Relaxed structures from a DFT study of these cases, among others:
- the reaction Ga(OCH3)* + F* + CH3OH(g) → Ga(OCH3)2* + HF(g) at a top Ga atom (originally bonded to 5 F) on GaF3(01-12) at its fivefold site
- the reaction Ga(OCH3)2* + F* → Ga vacancy + GaF(OCH3)2(g) at a top Ga atom (originally bonded to 5 F) on GaF3(01-12) at its fivefold site
- the reaction Ga* + 3 F* → Ga vacancy + GaF3(g) at a top Ga atom (originally bonded to 5 F) on GaF3(01-12) at its fivefold site
- the reaction Ga* + 3 F* + 2 CH3OH(g) → Ga vacancy + GaF(OCH3)2(g) + 2 HF(g) at a top Ga atom (originally bonded to 5 F) on GaF3(01-12) at its fivefold site
- the vacancy left by removing a top Ga atom (originally bonded to 5 F) and 3 F on GaF3(01-12) at its fivefold site
- the etch reaction GaF3(s) + 2 CH3OH(g) → GaF(OCH3)2(g) + 2 HF(g) of bulk GaF3 (R-3c)
- gaseous GaF(OCH3)2
- the reaction Ga(OCH3)* + F* + Si(CH3)3(OCH3)(g) → Ga(OCH3)2* + SiF(CH3)3(g) at a top Ga atom (originally bonded to 5 F) on GaF3(01-12) at its fivefold site

They can include metastable forms and reference structures, such as a clean host or a free molecule. Learned potentials proposed many of the starting structures, and made any amorphous part.

A slab (C2F142Ga48H6O2), relaxed in r2SCAN+rVV10 with the first 56 atoms held:
200
Lattice="14.2072 0 0 0.9766 14.1736 0 0 0 30" pbc="T T F"
F 6.819 0.623 6
F 13.922 0.623 6
F 3.511 4.167 6.001
F 10.614 4.166 6
F 7.306 7.71 6
F 14.411 7.71 6
F 3.999 11.253 6
F 11.103 11.253 6
F 2.131 0.551 7.268
F 9.235 0.551 7.268
F 4.355 1.89 7.332
F 11.459 1.89 7.331
F 5.927 4.095 7.269
F 13.031 4.095 7.268
F 1.047 5.433 7.332
F 8.151 5.433 7.331
F 2.62 7.638 7.269
F 9.723 7.638 7.268
F 4.843 8.977 7.332
F 11.947 8.977 7.331
F 6.415 11.182 7.269
F 13.519 11.181 7.269
F 1.536 12.52 7.332
F 8.639 12.52 7.331
Ga 0.254 0.226 7.605
Ga 7.357 0.226 7.605
Ga 4.05 3.77 7.606
Ga 11.153 3.77 7.605
Ga 0.742 7.313 7.606
Ga 7.846 7.313 7.605
Ga 4.538 10.857 7.606
Ga 11.642 10.857 7.605
Ga 3.792 0.278 8.02
Ga 10.896 0.278 8.02
Ga 0.484 3.821 8.02
Ga 7.588 3.821 8.02
Ga 4.28 7.365 8.02
Ga 11.384 7.365 8.02
Ga 0.973 10.908 8.02
Ga 8.076 10.908 8.02
F 7.137 2.047 8.249
F 14.241 2.047 8.249
F 2.252 3.317 8.225
F 9.355 3.317 8.225
F 3.829 5.591 8.25
F 10.933 5.591 8.249
F 6.048 6.86 8.226
F 13.151 6.86 8.225
F 7.626 9.134 8.249
F 14.729 9.134 8.25
F 2.74 10.403 8.226
F 9.844 10.403 8.225
F 4.318 12.678 8.249
F 11.421 12.678 8.249
F 6.536 13.947 8.225
F 13.639 13.947 8.225
F 4.571 3.446 9.465
F 11.68 3.446 9.463
F 1.243 7.006 9.49
F 8.368 6.989 9.461
F 5.06 10.532 9.463
F 12.167 10.531 9.464
F 1.755 14.075 9.463
F 8.859 14.075 9.463
F 3.423 0.881 9.709
F 10.523 0.881 9.708
F 7.217 4.422 9.71
F 14.321 4.421 9.713
F 3.901 7.966 9.709
F 11.026 7.968 9.712
F 7.705 11.51 9.71
F 14.814 11.489 9.719
F 6.254 7.968 10.847
F 5.775 0.885 10.856
F 12.877 0.885 10.853
F 1.018 2.244 10.876
F 8.121 2.242 10.87
F 2.462 4.429 10.865
F 9.569 4.427 10.857
F 4.809 5.784 10.868
F 11.92 5.785 10.871
F 13.367 7.981 10.898
F 1.497 9.318 10.92
F 8.609 9.328 10.867
F 2.948 11.507 10.871
F 10.056 11.516 10.851
F 5.302 12.872 10.864
F 12.404 12.871 10.864
Ga 0.474 0.464 11.214
Ga 7.578 0.465 11.215
Ga 4.267 4.01 11.217
Ga 11.374 4.01 11.214
Ga 8.058 7.553 11.212
Ga 4.757 11.096 11.213
Ga 11.858 11.095 11.213
Ga 0.954 7.549 11.271
Ga 4.033 0.47 11.477
Ga 11.135 0.471 11.473
Ga 0.72 4.015 11.483
Ga 7.826 4.015 11.478
Ga 4.511 7.558 11.474
Ga 11.618 7.557 11.486
Ga 1.208 11.096 11.499
Ga 8.316 11.1 11.477
F 2.224 0.048 11.819
F 9.326 0.051 11.823
F 3.736 2.3 11.838
F 10.842 2.299 11.834
F 6.017 3.593 11.824
F 13.12 3.597 11.836
F 7.529 5.842 11.837
F 2.707 7.13 11.836
F 9.808 7.125 11.804
F 4.227 9.387 11.838
F 11.322 9.389 11.841
F 6.507 10.68 11.822
F 13.6 10.688 11.841
F 0.913 12.926 11.833
F 8.023 12.929 11.838
F 0.421 5.838 11.864
F 0.114 1.099 12.976
F 7.218 1.102 12.984
F 3.905 4.649 12.986
F 11.01 4.645 12.983
F 7.68 8.189 12.972
F 4.398 11.743 12.977
F 11.488 11.746 12.979
F 0.583 8.161 13.08
F 4.585 0.13 13.226
F 11.674 0.12 13.224
F 1.25 3.698 13.246
F 8.37 3.673 13.231
F 5.055 7.211 13.224
F 12.182 7.207 13.231
F 8.873 10.756 13.226
F 1.724 10.715 13.255
F 10.061 8.104 14.319
F 11.963 2.43 14.444
F 6.288 4.565 14.44
F 6.796 11.648 14.409
F 2.045 13.035 14.373
F 2.5 0.986 14.455
F 9.596 1.021 14.452
F 4.88 2.436 14.453
F 8.651 5.976 14.486
F 2.942 8.032 14.47
F 5.341 9.527 14.469
F 12.44 9.538 14.482
F 13.869 11.641 14.493
F 9.16 13.065 14.473
F 13.37 4.556 14.555
F 1.491 5.989 14.646
Ga 0.694 0.641 14.655
Ga 7.797 0.69 14.67
Ga 4.488 4.232 14.67
Ga 11.561 4.221 14.674
Ga 8.276 7.78 14.658
Ga 5.001 11.339 14.655
Ga 12.062 11.336 14.664
Ga 1.075 7.84 14.824
Ga 4.304 0.683 15.091
Ga 11.402 0.675 15.083
Ga 0.986 4.184 15.118
Ga 8.078 4.213 15.095
Ga 4.746 7.758 15.071
Ga 11.841 7.764 15.079
Ga 1.474 11.293 15.117
Ga 8.581 11.3 15.086
F 13.245 0.212 15.342
F 6.62 7.345 15.344
F 6.158 0.238 15.367
F 0.531 2.316 15.394
F 7.625 2.363 15.429
F 9.923 3.744 15.368
F 2.85 3.762 15.356
F 4.339 5.895 15.448
F 11.333 5.892 15.414
F 8.139 9.449 15.428
F 3.376 10.935 15.379
F 10.428 10.885 15.38
F 4.865 13.008 15.436
F 11.906 13.006 15.433
O 13.634 7.344 15.615
O 1.165 9.496 15.732
F 11.21 8.333 16.62
F 3.965 1.265 16.695
F 11.069 1.254 16.691
F 7.724 4.767 16.706
F 4.432 8.313 16.699
F 8.188 11.859 16.687
F 1.213 12.098 16.66
F 0.679 4.525 16.803
C 13.664 7.08 17.058
C 1.624 9.356 17.124
H 12.871 6.374 17.291
H 14.611 6.616 17.311
H 1.851 8.311 17.329
H 2.536 9.923 17.268
H 13.495 8.005 17.603
H 0.841 9.719 17.784

A slab (C2F142Ga48H6O2), relaxed in r2SCAN+rVV10 with the first 56 atoms held:
200
Lattice="14.2072 0 0 0.9766 14.1736 0 0 0 30" pbc="T T F"
F 6.819 0.623 6
F 13.922 0.623 6
F 3.511 4.167 6.001
F 10.614 4.166 6
F 7.306 7.71 6
F 14.411 7.71 6
F 3.999 11.253 6
F 11.103 11.253 6
F 2.131 0.551 7.268
F 9.235 0.551 7.268
F 4.355 1.89 7.332
F 11.459 1.89 7.331
F 5.927 4.095 7.269
F 13.031 4.095 7.268
F 1.047 5.433 7.332
F 8.151 5.433 7.331
F 2.62 7.638 7.269
F 9.723 7.638 7.268
F 4.843 8.977 7.332
F 11.947 8.977 7.331
F 6.415 11.182 7.269
F 13.519 11.181 7.269
F 1.536 12.52 7.332
F 8.639 12.52 7.331
Ga 0.254 0.226 7.605
Ga 7.357 0.226 7.605
Ga 4.05 3.77 7.606
Ga 11.153 3.77 7.605
Ga 0.742 7.313 7.606
Ga 7.846 7.313 7.605
Ga 4.538 10.857 7.606
Ga 11.642 10.857 7.605
Ga 3.792 0.278 8.02
Ga 10.896 0.278 8.02
Ga 0.484 3.821 8.02
Ga 7.588 3.821 8.02
Ga 4.28 7.365 8.02
Ga 11.384 7.365 8.02
Ga 0.973 10.908 8.02
Ga 8.076 10.908 8.02
F 7.137 2.047 8.249
F 14.241 2.047 8.249
F 2.252 3.317 8.225
F 9.355 3.317 8.225
F 3.829 5.591 8.25
F 10.933 5.591 8.249
F 6.048 6.86 8.226
F 13.151 6.86 8.225
F 7.626 9.134 8.249
F 14.729 9.134 8.25
F 2.74 10.403 8.226
F 9.844 10.403 8.225
F 4.318 12.678 8.249
F 11.421 12.678 8.249
F 6.536 13.947 8.225
F 13.639 13.947 8.225
F 4.586 3.424 9.449
F 11.675 3.451 9.468
F 1.221 7.025 9.499
F 8.372 6.994 9.473
F 5.063 10.539 9.462
F 12.16 10.536 9.466
F 1.751 14.078 9.465
F 8.854 14.072 9.465
F 3.421 0.867 9.715
F 10.519 0.881 9.71
F 7.23 4.419 9.714
F 14.312 4.423 9.705
F 3.918 7.988 9.694
F 11.023 7.961 9.717
F 7.699 11.504 9.712
F 14.812 11.493 9.718
F 2.473 4.408 10.828
F 4.847 5.764 10.829
F 10.043 11.516 10.849
F 5.766 0.869 10.866
F 12.868 0.891 10.855
F 1.017 2.241 10.862
F 8.123 2.234 10.871
F 9.576 4.431 10.868
F 11.916 5.793 10.888
F 6.273 7.959 10.857
F 13.364 7.991 10.935
F 1.511 9.326 10.927
F 8.603 9.323 10.892
F 2.95 11.509 10.884
F 5.29 12.858 10.896
F 12.394 12.877 10.875
Ga 0.465 0.469 11.217
Ga 7.573 0.462 11.215
Ga 4.276 4 11.188
Ga 11.381 4.015 11.224
Ga 8.067 7.544 11.236
Ga 4.752 11.083 11.218
Ga 11.848 11.1 11.215
Ga 0.962 7.554 11.308
Ga 4.518 7.533 11.44
Ga 4.021 0.462 11.486
Ga 11.129 0.478 11.479
Ga 0.727 4.017 11.463
Ga 7.836 4.006 11.484
Ga 11.619 7.568 11.495
Ga 1.197 11.099 11.497
Ga 8.308 11.098 11.48
F 2.735 7.035 11.732
F 2.212 0.054 11.833
F 9.32 0.053 11.828
F 3.743 2.293 11.836
F 10.839 2.305 11.843
F 6.024 3.577 11.809
F 13.125 3.586 11.825
F 0.413 5.822 11.849
F 4.269 9.364 11.815
F 11.302 9.398 11.841
F 6.503 10.679 11.831
F 13.586 10.695 11.838
F 0.9 12.937 11.825
F 8.021 12.926 11.846
F 7.537 5.832 11.851
F 9.81 7.144 11.85
F 0.102 1.13 12.979
F 7.199 1.099 12.986
F 3.917 4.641 12.952
F 11.02 4.655 13
F 7.699 8.183 13.023
F 4.372 11.66 13.019
F 11.441 11.752 12.976
F 0.674 8.126 13.085
F 4.545 0.078 13.239
F 11.672 0.141 13.237
F 1.301 3.689 13.21
F 8.405 3.652 13.231
F 5.107 7.176 13.185
F 8.833 10.752 13.246
F 12.103 7.223 13.267
F 1.702 10.791 13.261
F 3.046 8.382 13.888
F 9.578 1.019 14.422
F 4.881 2.368 14.394
F 6.31 4.459 14.38
F 13.417 4.575 14.435
F 6.71 11.583 14.433
F 1.996 13.104 14.408
F 2.485 1.01 14.486
F 11.953 2.458 14.492
F 1.698 6.022 14.461
F 8.523 5.982 14.498
F 12.389 9.547 14.459
F 13.796 11.72 14.451
F 9.126 13.051 14.473
Ga 4.509 4.152 14.609
Ga 0.666 0.724 14.675
Ga 7.783 0.679 14.667
Ga 11.61 4.259 14.684
Ga 8.177 7.771 14.744
F 10.026 8.017 14.696
Ga 4.909 11.336 14.727
Ga 12.008 11.341 14.662
Ga 1.45 7.891 14.847
Ga 4.51 7.708 14.941
F 5.226 9.504 14.878
Ga 1.029 4.294 15.037
Ga 4.286 0.66 15.096
Ga 11.371 0.684 15.091
Ga 8.081 4.186 15.095
Ga 11.983 7.749 15.122
Ga 8.525 11.297 15.09
Ga 1.386 11.353 15.108
F 2.873 3.76 15.343
F 13.843 7.308 15.296
F 6.143 0.219 15.364
F 13.225 0.296 15.383
F 0.545 2.418 15.398
F 9.941 3.837 15.38
F 4.454 5.814 15.381
F 6.439 7.422 15.413
F 10.378 10.88 15.396
F 11.853 13.015 15.437
F 7.646 2.338 15.457
F 11.498 5.902 15.498
F 8.051 9.459 15.468
F 3.269 10.98 15.454
F 4.827 13.009 15.493
O 0.954 9.557 15.599
O 3.053 7.782 16.156
F 10.98 1.246 16.693
F 3.992 1.291 16.693
F 0.713 4.821 16.675
F 7.656 4.752 16.692
F 8.133 11.867 16.689
F 1.106 12.142 16.658
F 11.764 8.342 16.751
C 14.819 9.444 17.014
H 14.546 8.415 17.236
H 13.96 10.078 17.224
H 2.474 6.167 17.35
C 3.06 7.083 17.424
H 1.455 9.767 17.621
H 4.082 6.836 17.707
H 2.631 7.74 18.179

A slab (C2F142Ga48H6O2), relaxed in r2SCAN+rVV10 with the first 56 atoms held:
200
Lattice="14.2072 0 0 0.9766 14.1736 0 0 0 30" pbc="T T F"
F 6.819 0.623 6
F 13.922 0.623 6
F 3.511 4.167 6.001
F 10.614 4.166 6
F 7.306 7.71 6
F 14.411 7.71 6
F 3.999 11.253 6
F 11.103 11.253 6
F 2.131 0.551 7.268
F 9.235 0.551 7.268
F 4.355 1.89 7.332
F 11.459 1.89 7.331
F 5.927 4.095 7.269
F 13.031 4.095 7.268
F 1.047 5.433 7.332
F 8.151 5.433 7.331
F 2.62 7.638 7.269
F 9.723 7.638 7.268
F 4.843 8.977 7.332
F 11.947 8.977 7.331
F 6.415 11.182 7.269
F 13.519 11.181 7.269
F 1.536 12.52 7.332
F 8.639 12.52 7.331
Ga 0.254 0.226 7.605
Ga 7.357 0.226 7.605
Ga 4.05 3.77 7.606
Ga 11.153 3.77 7.605
Ga 0.742 7.313 7.606
Ga 7.846 7.313 7.605
Ga 4.538 10.857 7.606
Ga 11.642 10.857 7.605
Ga 3.792 0.278 8.02
Ga 10.896 0.278 8.02
Ga 0.484 3.821 8.02
Ga 7.588 3.821 8.02
Ga 4.28 7.365 8.02
Ga 11.384 7.365 8.02
Ga 0.973 10.908 8.02
Ga 8.076 10.908 8.02
F 7.137 2.047 8.249
F 14.241 2.047 8.249
F 2.252 3.317 8.225
F 9.355 3.317 8.225
F 3.829 5.591 8.25
F 10.933 5.591 8.249
F 6.048 6.86 8.226
F 13.151 6.86 8.225
F 7.626 9.134 8.249
F 14.729 9.134 8.25
F 2.74 10.403 8.226
F 9.844 10.403 8.225
F 4.318 12.678 8.249
F 11.421 12.678 8.249
F 6.536 13.947 8.225
F 13.639 13.947 8.225
F 4.587 3.423 9.45
F 11.676 3.453 9.469
F 1.212 7.029 9.505
F 8.372 6.994 9.471
F 5.067 10.536 9.46
F 12.159 10.538 9.469
F 1.754 14.072 9.46
F 8.856 14.074 9.466
F 3.419 0.87 9.713
F 10.519 0.883 9.709
F 7.232 4.418 9.715
F 14.313 4.417 9.707
F 3.909 7.996 9.69
F 11.029 7.959 9.721
F 7.701 11.506 9.711
F 14.81 11.49 9.718
F 12.869 0.895 10.849
F 2.473 4.401 10.835
F 4.842 5.763 10.823
F 6.265 7.956 10.841
F 5.768 0.873 10.863
F 1.022 2.235 10.853
F 8.125 2.237 10.875
F 9.579 4.433 10.874
F 11.921 5.795 10.896
F 13.361 7.99 10.935
F 8.603 9.325 10.888
F 2.951 11.507 10.862
F 10.045 11.516 10.855
F 5.29 12.86 10.889
F 12.396 12.88 10.874
F 1.505 9.317 10.972
Ga 0.466 0.47 11.208
Ga 7.575 0.463 11.216
Ga 4.279 4 11.19
Ga 11.384 4.016 11.225
Ga 8.062 7.548 11.231
Ga 4.751 11.083 11.213
Ga 11.85 11.102 11.22
Ga 0.949 7.542 11.325
Ga 4.508 7.535 11.43
Ga 4.023 0.463 11.481
Ga 11.131 0.481 11.477
Ga 0.729 4.005 11.465
Ga 7.838 4.01 11.488
Ga 11.618 7.568 11.508
Ga 1.2 11.106 11.491
Ga 8.308 11.099 11.48
F 2.725 7.024 11.715
F 2.212 0.053 11.83
F 9.322 0.055 11.829
F 3.747 2.293 11.837
F 10.838 2.308 11.844
F 6.026 3.583 11.818
F 13.126 3.579 11.831
F 7.538 5.835 11.85
F 9.81 7.143 11.844
F 4.264 9.365 11.82
F 6.501 10.682 11.829
F 13.592 10.698 11.839
F 0.899 12.946 11.821
F 8.02 12.928 11.844
F 0.408 5.804 11.852
F 11.307 9.398 11.85
F 0.098 1.131 12.972
F 7.204 1.101 12.987
F 3.922 4.641 12.955
F 11.033 4.665 13.003
F 7.666 8.186 13.003
F 4.374 11.677 13.008
F 11.452 11.761 12.979
F 0.612 8.052 13.124
F 4.554 0.085 13.233
F 11.675 0.152 13.236
F 1.291 3.653 13.214
F 8.402 3.661 13.238
F 5.093 7.169 13.17
F 8.828 10.753 13.245
F 1.747 10.858 13.241
F 12.162 7.23 13.276
F 2.988 8.31 13.87
F 2.493 1.047 14.444
F 9.583 1.018 14.438
F 4.91 2.379 14.398
F 6.318 4.489 14.415
F 6.709 11.574 14.449
F 13.824 11.742 14.413
F 11.972 2.472 14.483
F 13.435 4.589 14.486
F 1.695 5.963 14.456
F 8.519 5.985 14.522
F 10.016 8.027 14.531
F 12.439 9.578 14.46
F 2.037 13.136 14.463
F 9.123 13.055 14.467
Ga 4.522 4.165 14.613
Ga 7.784 0.68 14.669
Ga 0.678 0.755 14.663
Ga 11.619 4.273 14.688
Ga 8.19 7.786 14.716
Ga 4.903 11.348 14.717
Ga 12.033 11.361 14.665
F 5.186 9.509 14.83
Ga 4.486 7.715 14.913
Ga 1.404 7.818 14.881
Ga 1.052 4.26 15.049
Ga 4.289 0.676 15.082
Ga 11.385 0.701 15.09
Ga 8.095 4.19 15.108
Ga 12.02 7.783 15.12
Ga 8.538 11.295 15.092
Ga 1.403 11.411 15.088
F 2.897 3.73 15.337
F 6.141 0.227 15.369
F 13.241 0.295 15.369
F 0.543 2.414 15.428
F 9.956 3.83 15.376
F 4.425 5.831 15.388
F 6.429 7.446 15.378
F 1.033 9.603 15.385
F 10.395 10.9 15.38
F 11.882 13.03 15.445
F 7.648 2.341 15.454
F 11.493 5.918 15.497
F 8.069 9.459 15.474
F 3.261 11.001 15.456
F 4.819 13.023 15.473
O 13.877 7.41 15.631
O 3.03 7.826 16.142
F 3.955 1.284 16.68
F 11.014 1.274 16.693
F 0.799 4.731 16.716
F 7.706 4.727 16.723
F 11.448 8.406 16.658
F 8.147 11.878 16.687
F 1.018 11.998 16.689
C 13.968 7.411 17.093
H 0.636 6.837 17.377
H 2.791 6.257 17.508
H 13.094 6.918 17.506
C 3.143 7.29 17.476
H 14.014 8.436 17.459
H 4.186 7.321 17.792
H 2.555 7.911 18.15

A slab (C2F142Ga48H6O2), relaxed in r2SCAN+rVV10 with the first 56 atoms held:
200
Lattice="14.2072 0 0 0.9766 14.1736 0 0 0 30" pbc="T T F"
F 6.819 0.623 6
F 13.922 0.623 6
F 3.511 4.167 6.001
F 10.614 4.166 6
F 7.306 7.71 6
F 14.411 7.71 6
F 3.999 11.253 6
F 11.103 11.253 6
F 2.131 0.551 7.268
F 9.235 0.551 7.268
F 4.355 1.89 7.332
F 11.459 1.89 7.331
F 5.927 4.095 7.269
F 13.031 4.095 7.268
F 1.047 5.433 7.332
F 8.151 5.433 7.331
F 2.62 7.638 7.269
F 9.723 7.638 7.268
F 4.843 8.977 7.332
F 11.947 8.977 7.331
F 6.415 11.182 7.269
F 13.519 11.181 7.269
F 1.536 12.52 7.332
F 8.639 12.52 7.331
Ga 0.254 0.226 7.605
Ga 7.357 0.226 7.605
Ga 4.05 3.77 7.606
Ga 11.153 3.77 7.605
Ga 0.742 7.313 7.606
Ga 7.846 7.313 7.605
Ga 4.538 10.857 7.606
Ga 11.642 10.857 7.605
Ga 3.792 0.278 8.02
Ga 10.896 0.278 8.02
Ga 0.484 3.821 8.02
Ga 7.588 3.821 8.02
Ga 4.28 7.365 8.02
Ga 11.384 7.365 8.02
Ga 0.973 10.908 8.02
Ga 8.076 10.908 8.02
F 7.137 2.047 8.249
F 14.241 2.047 8.249
F 2.252 3.317 8.225
F 9.355 3.317 8.225
F 3.829 5.591 8.25
F 10.933 5.591 8.249
F 6.048 6.86 8.226
F 13.151 6.86 8.225
F 7.626 9.134 8.249
F 14.729 9.134 8.25
F 2.74 10.403 8.226
F 9.844 10.403 8.225
F 4.318 12.678 8.249
F 11.421 12.678 8.249
F 6.536 13.947 8.225
F 13.639 13.947 8.225
F 4.568 3.443 9.467
F 11.676 3.451 9.469
F 1.247 7 9.478
F 8.369 6.989 9.459
F 5.057 10.53 9.464
F 12.167 10.536 9.464
F 1.758 14.079 9.465
F 8.859 14.077 9.465
F 3.427 0.875 9.713
F 10.525 0.882 9.709
F 7.217 4.421 9.711
F 14.334 4.403 9.723
F 3.898 7.97 9.705
F 11.012 7.977 9.704
F 7.701 11.512 9.709
F 14.814 11.484 9.721
F 12.882 0.886 10.849
F 6.253 7.973 10.831
F 10.052 11.526 10.85
F 5.776 0.882 10.86
F 1.032 2.248 10.921
F 8.123 2.244 10.873
F 2.465 4.424 10.876
F 9.568 4.431 10.865
F 4.816 5.774 10.862
F 11.911 5.791 10.866
F 13.363 7.991 10.901
F 1.497 9.314 10.917
F 8.602 9.333 10.867
F 2.944 11.496 10.879
F 5.301 12.863 10.868
F 12.408 12.877 10.867
Ga 0.476 0.459 11.216
Ga 7.581 0.468 11.217
Ga 4.268 4.002 11.222
Ga 11.376 4.016 11.224
Ga 0.957 7.545 11.248
Ga 8.05 7.556 11.208
Ga 4.755 11.089 11.217
Ga 11.855 11.104 11.213
Ga 4.036 0.462 11.483
Ga 11.139 0.478 11.475
Ga 0.726 4.02 11.514
Ga 7.825 4.018 11.481
Ga 4.514 7.549 11.461
Ga 11.604 7.567 11.468
Ga 1.203 11.089 11.505
Ga 8.314 11.105 11.476
F 2.226 0.036 11.819
F 9.33 0.054 11.824
F 3.739 2.291 11.844
F 10.845 2.304 11.838
F 6.017 3.59 11.827
F 13.125 3.593 11.842
F 0.404 5.846 11.842
F 7.52 5.847 11.834
F 2.715 7.099 11.805
F 9.793 7.142 11.81
F 4.229 9.375 11.837
F 11.306 9.401 11.826
F 6.505 10.679 11.823
F 13.595 10.689 11.847
F 0.913 12.917 11.833
F 8.024 12.932 11.84
F 0.113 1.076 12.975
F 7.218 1.106 12.987
F 3.904 4.641 12.997
F 11.005 4.641 12.993
F 7.67 8.199 12.974
F 4.383 11.727 12.983
F 11.487 11.761 12.978
F 0.637 8.084 13.067
F 4.589 0.103 13.229
F 11.685 0.147 13.23
F 8.358 3.679 13.237
F 5.093 7.196 13.198
F 12.088 7.212 13.216
F 8.866 10.761 13.228
F 1.283 3.867 13.302
F 1.701 10.685 13.266
F 2.989 8.116 14.323
F 9.602 1.038 14.438
F 13.373 4.648 14.435
F 10.018 8.13 14.435
F 5.383 9.522 14.448
F 12.386 9.542 14.433
F 6.78 11.665 14.402
F 2.025 12.995 14.381
F 2.507 0.924 14.46
F 4.831 2.412 14.451
F 11.988 2.464 14.501
F 6.264 4.51 14.476
F 8.613 5.992 14.474
F 9.162 13.072 14.475
F 13.857 11.624 14.564
Ga 0.693 0.608 14.653
Ga 7.804 0.697 14.672
Ga 4.449 4.204 14.688
Ga 11.586 4.261 14.692
Ga 8.22 7.788 14.669
Ga 4.988 11.32 14.66
Ga 12.042 11.341 14.666
Ga 1.174 7.797 14.806
Ga 4.74 7.771 15.022
Ga 4.302 0.649 15.099
Ga 11.404 0.693 15.091
Ga 8.075 4.215 15.1
Ga 11.798 7.784 15.068
Ga 1.484 11.236 15.133
Ga 8.56 11.313 15.084
Ga 0.912 4.237 15.217
F 0.56 2.309 15.301
F 13.595 7.336 15.289
F 6.16 0.234 15.362
F 13.243 0.21 15.36
F 7.638 2.36 15.447
F 2.823 3.754 15.441
F 9.93 3.785 15.36
F 4.363 5.902 15.411
F 11.348 5.929 15.441
O 1.599 6.076 15.411
F 6.587 7.345 15.38
F 8.086 9.466 15.428
F 3.367 10.848 15.369
F 10.406 10.888 15.388
F 11.887 13.017 15.419
F 4.844 12.975 15.458
O 1.026 9.432 15.691
F 4.348 8.33 16.637
F 3.982 1.24 16.706
F 11.031 1.23 16.703
F 7.731 4.785 16.709
F 11.487 8.373 16.686
F 8.168 11.87 16.686
F 1.284 12.049 16.678
F 14.402 4.245 16.826
C 1.935 6.279 16.838
H 2.568 7.165 16.923
C 14.764 9.381 17.081
H 2.497 5.422 17.194
H 14.179 8.478 17.226
H 14.138 10.247 17.271
H 1.018 6.369 17.414
H 1.421 9.409 17.743
